Relaxed structures from a DFT study of Si on In's site at the P core of the 30° Shockley partial in InP (F-43m)

They can include metastable forms and reference structures, such as a clean host or a free molecule. Learned potentials proposed many of the starting structures, and made any amorphous part.

The defect in the dipole's cell (In287P288Si, charge -1), relaxed in r2SCAN:
576
Lattice="22.3452 -20.4671 0.9988 21.172 20.4671 -0.9253 0 0 16.707" pbc="T T T"
P 13.008 9.766 -0.396
In 27.556 7.235 -0.255
P 27.524 9.793 -0.255
In 15.433 10.62 -0.269
In 29.917 10.682 -0.34
P 17.889 6.376 -0.223
P 25.15 6.38 -0.194
In 20.31 7.224 -0.187
P 20.289 9.782 -0.203
In 22.705 10.637 -0.199
P 15.467 13.183 -0.244
P 22.718 13.194 -0.159
In 17.892 14.038 -0.167
In 25.13 14.056 -0.196
In 17.957 3.821 -0.148
In 25.224 3.824 -0.136
P 17.966 16.595 -0.072
P 25.18 16.612 -0.111
In 20.392 17.465 -0.049
In 15.648 0.437 0.076
In 27.997 -2.984 0.234
In 13.431 -2.949 0.323
P 13.172 -0.361 0.314
P 30.532 -7.242 0.394
P 32.976 -3.749 0.37
In 11.12 -6.367 0.473
In 32.951 -6.33 0.487
P 11.057 -3.81 0.451
P 8.731 -7.241 0.622
In 6.42 -2.993 0.735
In 35.416 -2.931 0.853
P 6.635 -0.436 0.879
In 4.24 0.435 0.979
P 42.947 -0.443 1.117
In 40.56 0.426 1.178
P 4.431 2.991 1.25
P 35.617 -0.398 1.284
In 6.869 3.836 1.311
P 6.926 6.394 1.425
In 35.926 3.887 1.52
P 35.97 6.439 1.557
In 9.37 7.181 1.626
P 33.521 3.127 1.69
In 31.148 7.302 1.701
P 31.13 9.848 1.728
In 11.797 10.66 1.669
P 11.901 2.658 1.812
P 14.219 6.311 1.778
P 28.766 6.392 1.827
P 16.646 9.758 1.827
In 26.324 10.649 1.841
In 14.288 3.738 1.883
In 28.829 3.831 1.888
P 21.531 6.381 1.905
In 16.646 7.192 1.855
In 23.943 7.233 1.894
P 23.915 9.79 1.885
In 19.068 10.622 1.882
P 19.096 13.183 1.922
P 26.328 13.207 1.884
In 21.514 14.046 1.937
P 31.262 -0.458 1.976
P 19.19 2.978 1.954
P 26.43 2.97 1.957
In 21.602 3.825 1.968
P 21.583 16.605 2.03
In 24.001 17.478 1.997
P 16.941 -0.433 2.116
P 24.175 -0.442 2.104
In 19.34 0.427 2.096
In 26.576 0.415 2.069
Si 12.08 0.372 2.24
P 19.529 -17.48 2.302
In 21.939 -16.62 2.258
P 22.006 -14.061 2.34
In 24.423 -13.211 2.349
In 21.995 -6.393 2.336
P 21.929 -3.838 2.255
In 17.081 -2.984 2.274
In 24.342 -2.994 2.267
In 33.505 0.66 2.332
In 17.199 -13.186 2.397
P 24.445 -10.651 2.375
P 17.2 -10.63 2.421
In 19.61 -9.792 2.374
In 26.868 -9.813 2.422
P 26.857 -7.253 2.386
P 19.584 -7.236 2.35
In 14.737 -6.387 2.428
P 14.68 -3.829 2.367
P 29.233 -3.847 2.356
In 31.652 -2.956 2.393
In 12.363 -9.773 2.538
In 29.281 -6.406 2.462
P 31.734 -10.706 2.567
P 12.33 -7.216 2.553
P 34.165 -7.229 2.603
In 9.98 -2.947 2.612
In 7.558 -6.388 2.733
In 36.599 -6.404 2.831
P 7.591 -3.837 2.811
P 36.659 -3.844 2.923
In 39.108 -3.011 3.022
In 7.877 0.467 2.955
P 10.217 -0.467 3.127
P 3.03 -0.428 3.067
In 0.629 0.431 3.144
P 39.366 -0.462 3.246
In 36.976 0.371 3.356
P 8.092 2.988 3.417
P 37.099 2.955 3.571
P 10.596 6.252 3.723
In 34.77 7.285 3.653
In 10.569 3.65 3.779
In 32.38 3.991 3.804
P 32.344 6.52 3.793
In 12.996 7.19 3.842
P 13.007 9.767 3.775
In 29.926 10.667 3.834
In 27.559 7.241 3.917
P 27.526 9.796 3.92
In 15.431 10.626 3.904
P 15.459 13.191 3.93
P 15.564 2.972 3.994
P 30.037 2.967 3.962
In 17.977 3.831 4.034
In 25.22 3.823 4.037
P 17.895 6.382 3.955
P 25.154 6.38 3.979
In 20.314 7.229 3.987
P 20.291 9.785 3.972
In 22.706 10.639 3.976
P 22.719 13.197 4.017
In 17.885 14.04 4.011
In 25.13 14.06 3.983
P 13.282 -0.337 4.146
In 30.122 0.387 4.103
P 22.818 2.97 4.063
P 17.952 16.598 4.115
P 25.185 16.618 4.071
In 20.376 17.468 4.126
P 27.733 -0.456 4.194
P 20.568 -0.435 4.183
In 15.73 0.427 4.182
In 22.966 0.417 4.179
P 23.14 -17.475 4.34
In 25.565 -16.623 4.344
In 20.712 -2.987 4.332
In 18.317 -16.627 4.399
P 25.632 -14.061 4.438
In 20.798 -13.21 4.433
P 23.209 -7.244 4.433
In 18.372 -6.39 4.436
P 25.565 -3.85 4.375
P 18.309 -3.836 4.356
In 27.985 -2.999 4.418
In 13.452 -2.947 4.422
P 18.388 -14.063 4.472
In 28.058 -13.217 4.509
P 28.092 -10.652 4.524
P 20.813 -10.649 4.461
In 15.994 -9.788 4.517
In 23.229 -9.803 4.46
P 15.967 -7.235 4.497
In 25.629 -6.407 4.463
P 32.988 -3.737 4.544
P 13.591 -10.636 4.594
In 30.524 -9.812 4.634
P 30.534 -7.236 4.571
In 11.149 -6.404 4.685
In 32.953 -6.322 4.661
P 11.098 -3.853 4.721
P 8.746 -7.253 4.804
In 6.423 -2.971 4.925
In 35.454 -2.974 5.022
P 6.657 -0.414 5.062
In 33.587 0.653 5.13
In 4.247 0.431 5.169
P 42.907 -0.437 5.281
In 40.511 0.428 5.368
P 4.429 2.989 5.435
P 35.83 -0.474 5.486
In 6.866 3.831 5.511
P 6.928 6.389 5.607
In 35.951 3.895 5.672
P 35.976 6.444 5.726
In 9.375 7.17 5.784
In 11.796 10.66 5.841
P 11.842 2.885 5.94
P 33.563 3.104 5.862
In 31.14 7.299 5.902
P 31.131 9.84 5.913
In 14.277 3.781 6.044
In 28.816 3.83 6.03
P 14.233 6.348 5.952
P 28.758 6.39 6
In 16.658 7.212 6.031
P 16.651 9.774 6.001
In 26.314 10.627 6.019
P 19.203 2.978 6.132
P 26.42 2.967 6.13
In 21.612 3.824 6.147
P 21.532 6.378 6.08
In 23.943 7.224 6.068
P 23.906 9.779 6.061
In 19.073 10.626 6.058
P 19.096 13.184 6.095
P 26.303 13.179 6.062
In 21.512 14.046 6.111
P 31.465 -0.386 6.181
P 21.571 16.604 6.2
In 23.983 17.48 6.171
P 16.979 -0.435 6.258
P 24.148 -0.448 6.29
In 19.369 0.426 6.258
In 26.539 0.412 6.267
In 21.928 -16.618 6.434
P 21.923 -3.838 6.436
In 17.104 -2.986 6.438
In 24.336 -2.998 6.447
In 12.05 0.366 6.395
P 19.515 -17.478 6.479
P 22.001 -14.058 6.517
In 24.42 -13.206 6.526
P 19.58 -7.234 6.53
In 21.992 -6.393 6.515
P 14.707 -3.825 6.488
P 29.258 -3.823 6.531
In 17.205 -13.184 6.571
P 17.2 -10.63 6.6
P 24.445 -10.645 6.553
In 19.609 -9.79 6.552
In 26.87 -9.805 6.605
P 26.865 -7.242 6.566
In 14.756 -6.387 6.583
In 29.291 -6.387 6.639
In 31.68 -2.911 6.57
P 31.735 -10.713 6.736
In 12.386 -9.847 6.704
P 12.384 -7.31 6.708
P 34.162 -7.23 6.778
In 7.533 -6.44 6.909
In 9.936 -3.114 6.899
In 36.595 -6.409 7.018
P 7.527 -3.897 7.003
P 36.645 -3.85 7.127
In 39.084 -2.994 7.205
P 2.985 -0.427 7.225
In 0.598 0.436 7.296
In 7.662 0.425 7.273
P 39.304 -0.44 7.45
In 36.914 0.457 7.601
P 8.089 2.951 7.607
P 9.929 -0.645 7.717
P 37.094 3.014 7.761
In 34.768 7.258 7.837
P 10.579 6.302 7.915
In 10.561 3.716 7.97
In 32.362 3.899 7.954
P 32.353 6.451 7.961
In 12.996 7.205 8.017
P 13.007 9.78 7.951
In 29.913 10.648 8.014
P 15.561 2.971 8.149
P 29.996 2.995 8.13
P 17.899 6.386 8.129
In 27.553 7.221 8.098
P 20.288 9.783 8.15
P 27.518 9.775 8.098
In 15.433 10.626 8.082
P 15.464 13.188 8.107
In 30.171 0.447 8.212
P 22.821 2.968 8.245
In 17.972 3.833 8.2
In 25.225 3.819 8.219
P 25.147 6.374 8.158
In 20.317 7.228 8.163
In 22.702 10.632 8.154
P 22.704 13.188 8.195
In 17.888 14.04 8.184
In 25.112 14.043 8.161
P 25.138 16.596 8.249
P 27.776 -0.441 8.346
P 17.953 16.597 8.278
In 20.375 17.468 8.3
P 13.494 -0.482 8.372
P 20.554 -0.432 8.376
In 15.836 0.43 8.355
In 22.952 0.414 8.37
P 23.131 -17.473 8.515
In 25.556 -16.616 8.523
P 18.304 -3.833 8.54
In 20.707 -2.984 8.514
In 18.326 -16.611 8.583
P 25.632 -14.056 8.613
In 20.797 -13.2 8.612
P 20.812 -10.64 8.641
In 23.229 -9.796 8.639
P 23.209 -7.237 8.613
In 18.367 -6.389 8.618
In 25.631 -6.399 8.641
P 25.57 -3.84 8.553
In 13.541 -3.031 8.612
In 27.993 -2.987 8.59
P 18.387 -14.048 8.656
In 28.064 -13.227 8.695
P 28.093 -10.66 8.703
In 15.986 -9.788 8.695
P 15.96 -7.23 8.676
P 30.533 -7.241 8.746
P 32.976 -3.747 8.723
P 13.591 -10.662 8.79
In 30.524 -9.819 8.806
In 11.181 -6.572 8.826
In 32.951 -6.328 8.838
P 11.229 -4.063 8.832
P 8.739 -7.28 8.977
In 6.362 -2.994 9.11
In 35.418 -2.929 9.204
P 6.423 -0.44 9.306
In 4.083 0.455 9.374
P 42.919 -0.44 9.45
In 40.538 0.43 9.519
P 35.622 -0.396 9.636
P 4.41 2.998 9.617
In 6.874 3.797 9.702
P 6.928 6.365 9.795
In 35.926 3.888 9.879
P 35.968 6.44 9.923
P 9.992 -0.657 9.974
P 33.52 3.127 10.045
In 9.363 7.191 9.979
In 11.796 10.666 10.021
P 11.902 2.904 10.088
P 14.249 6.378 10.122
In 31.145 7.282 10.056
P 31.132 9.825 10.083
In 14.305 3.818 10.206
In 28.825 3.822 10.243
P 28.761 6.381 10.182
In 16.671 7.227 10.207
In 23.943 7.226 10.247
P 16.655 9.785 10.18
P 23.909 9.782 10.238
In 19.075 10.632 10.237
In 26.318 10.633 10.193
P 26.314 13.186 10.232
P 31.264 -0.459 10.332
P 19.194 2.979 10.306
P 26.426 2.965 10.313
In 21.603 3.826 10.321
P 21.531 6.38 10.258
P 19.089 13.189 10.276
In 21.504 14.044 10.292
In 12.27 0.377 10.445
In 26.566 0.41 10.429
P 21.551 16.6 10.383
In 23.961 17.47 10.353
P 16.979 -0.429 10.486
P 24.161 -0.442 10.471
In 19.365 0.429 10.464
In 21.927 -16.614 10.611
P 21.918 -3.832 10.619
In 17.108 -2.982 10.63
In 24.334 -2.993 10.625
P 19.519 -17.478 10.655
P 22.002 -14.055 10.693
In 24.42 -13.207 10.703
P 24.444 -10.647 10.729
In 19.603 -9.785 10.733
P 26.857 -7.252 10.742
P 19.574 -7.228 10.715
In 21.987 -6.389 10.695
P 14.724 -3.85 10.719
P 29.233 -3.85 10.71
In 31.652 -2.958 10.748
In 33.509 0.659 10.687
In 17.195 -13.178 10.756
P 17.191 -10.619 10.786
In 26.869 -9.813 10.782
In 14.758 -6.403 10.78
In 29.283 -6.41 10.817
In 9.989 -3.114 10.836
P 31.731 -10.698 10.92
In 12.386 -9.856 10.902
P 12.385 -7.322 10.92
P 34.164 -7.225 10.956
In 7.544 -6.418 11.078
In 36.598 -6.401 11.184
P 7.569 -3.872 11.15
P 36.657 -3.842 11.277
In 7.876 0.35 11.31
In 39.105 -3.009 11.378
P 2.903 -0.438 11.435
In 0.537 0.441 11.505
P 39.368 -0.46 11.602
In 36.977 0.371 11.713
P 8.156 2.892 11.768
P 37.095 2.956 11.93
In 34.772 7.286 12.029
In 10.605 3.707 12.124
P 10.592 6.297 12.087
P 13.009 9.784 12.13
In 32.381 3.99 12.162
P 32.344 6.52 12.152
In 13.003 7.21 12.19
In 29.923 10.657 12.183
P 15.55 2.977 12.323
P 30.037 2.967 12.319
P 17.898 6.383 12.306
P 25.15 6.376 12.335
In 20.316 7.227 12.342
In 27.555 7.235 12.272
P 20.291 9.783 12.326
P 27.523 9.788 12.273
In 15.434 10.636 12.259
In 22.705 10.634 12.33
P 15.458 13.2 12.286
In 25.122 14.049 12.331
P 22.81 2.968 12.421
In 17.963 3.828 12.377
In 25.215 3.819 12.393
P 22.712 13.19 12.368
In 17.884 14.043 12.369
P 25.165 16.602 12.409
P 27.733 -0.457 12.549
In 15.735 0.427 12.544
In 30.123 0.386 12.459
P 17.947 16.601 12.472
In 20.37 17.469 12.489
P 13.357 -0.434 12.637
P 20.54 -0.429 12.579
In 22.945 0.415 12.55
P 23.121 -17.47 12.695
In 25.549 -16.611 12.706
P 18.294 -3.822 12.74
P 25.562 -3.848 12.73
In 20.701 -2.982 12.702
In 18.312 -16.624 12.755
P 18.385 -14.059 12.829
P 25.628 -14.052 12.794
In 20.795 -13.207 12.788
P 20.81 -10.646 12.816
In 23.226 -9.801 12.814
P 23.207 -7.242 12.788
In 18.361 -6.379 12.805
In 25.627 -6.404 12.817
In 13.488 -2.988 12.784
In 27.984 -3 12.772
In 28.064 -13.231 12.874
P 28.095 -10.663 12.881
In 15.987 -9.769 12.888
P 15.952 -7.211 12.887
P 30.536 -7.242 12.928
P 32.989 -3.739 12.899
P 13.591 -10.636 12.994
In 30.526 -9.82 12.996
In 11.154 -6.439 12.979
In 32.954 -6.325 13.018
P 11.131 -3.904 12.959
P 8.745 -7.266 13.146
In 6.394 -2.971 13.262
In 35.455 -2.975 13.378
P 6.533 -0.421 13.377
In 4.166 0.436 13.486
In 33.591 0.653 13.486
P 42.889 -0.438 13.668
In 40.497 0.426 13.738
P 35.834 -0.476 13.843
P 4.429 2.986 13.778
In 6.898 3.766 13.846
In 35.951 3.897 14.034
P 6.938 6.342 13.959
P 35.978 6.446 14.097
P 9.802 -0.58 14.211
P 33.564 3.104 14.218
In 9.375 7.155 14.164
In 11.795 10.654 14.203
P 11.898 2.913 14.279
P 14.247 6.377 14.3
In 31.142 7.312 14.258
P 31.128 9.855 14.27
In 14.297 3.818 14.382
In 28.817 3.836 14.385
P 21.526 6.374 14.437
P 28.761 6.396 14.356
In 16.669 7.226 14.382
In 23.939 7.223 14.424
P 16.657 9.785 14.355
P 23.907 9.779 14.416
In 19.079 10.632 14.412
In 26.316 10.632 14.371
P 19.102 13.189 14.45
P 26.31 13.185 14.408
P 31.468 -0.387 14.535
P 19.182 2.975 14.486
P 26.421 2.97 14.484
In 21.596 3.818 14.502
In 21.518 14.049 14.466
In 24 17.477 14.521
P 24.148 -0.447 14.648
In 26.539 0.415 14.621
P 21.583 16.606 14.556
P 16.88 -0.417 14.693
In 12.033 0.377 14.721
In 19.299 0.424 14.651
P 19.509 -17.479 14.833
In 21.921 -16.617 14.791
P 21.921 -3.838 14.796
In 17.066 -2.969 14.817
In 24.335 -2.997 14.803
P 22 -14.057 14.871
In 17.205 -13.18 14.929
In 24.417 -13.205 14.882
P 24.446 -10.645 14.905
In 19.609 -9.788 14.909
P 19.578 -7.233 14.889
P 26.867 -7.241 14.916
In 21.99 -6.393 14.872
P 14.655 -3.778 14.926
P 29.26 -3.824 14.884
In 31.682 -2.912 14.924
P 17.199 -10.625 14.961
In 26.87 -9.803 14.954
In 29.293 -6.389 14.993
In 14.727 -6.346 14.974
In 9.914 -2.951 15.028
P 31.735 -10.724 15.104
In 12.368 -9.78 15.081
P 12.338 -7.227 15.091
P 34.161 -7.234 15.136
In 7.538 -6.418 15.245
P 7.551 -3.882 15.319
In 36.595 -6.41 15.376
P 36.646 -3.852 15.485
In 7.871 0.371 15.496
In 39.086 -2.997 15.566
P 3.01 -0.43 15.596
In 0.619 0.432 15.67
P 39.306 -0.444 15.823
In 36.916 0.452 15.963
P 8.112 2.913 15.97
P 37.098 3.008 16.117
In 34.761 7.287 16.195
In 10.572 3.65 16.304
In 32.365 3.908 16.308
P 10.595 6.252 16.295
P 32.353 6.462 16.316
In 12.999 7.187 16.376
P 15.534 2.974 16.505
P 29.999 3.001 16.483
In 30.176 0.452 16.563
P 22.817 2.97 16.597
P 20.545 -0.435 16.731
P 27.783 -0.438 16.694
In 22.945 0.416 16.722
P 23.138 -17.474 16.864
In 18.328 -16.616 16.939
In 25.565 -16.62 16.867
P 18.291 -3.832 16.898
P 25.577 -3.841 16.903
In 20.697 -2.988 16.871
P 18.392 -14.054 17.007
P 25.633 -14.06 16.965
In 20.801 -13.204 16.967
In 28.063 -13.228 17.027
P 28.093 -10.661 17.048
P 20.818 -10.645 16.992
In 23.232 -9.799 16.991
P 15.949 -7.221 17.041
P 23.215 -7.241 16.963
In 18.36 -6.387 16.974
In 25.634 -6.399 16.991
In 15.982 -9.778 17.052
P 13.578 -10.625 17.153
In 30.523 -9.819 17.164
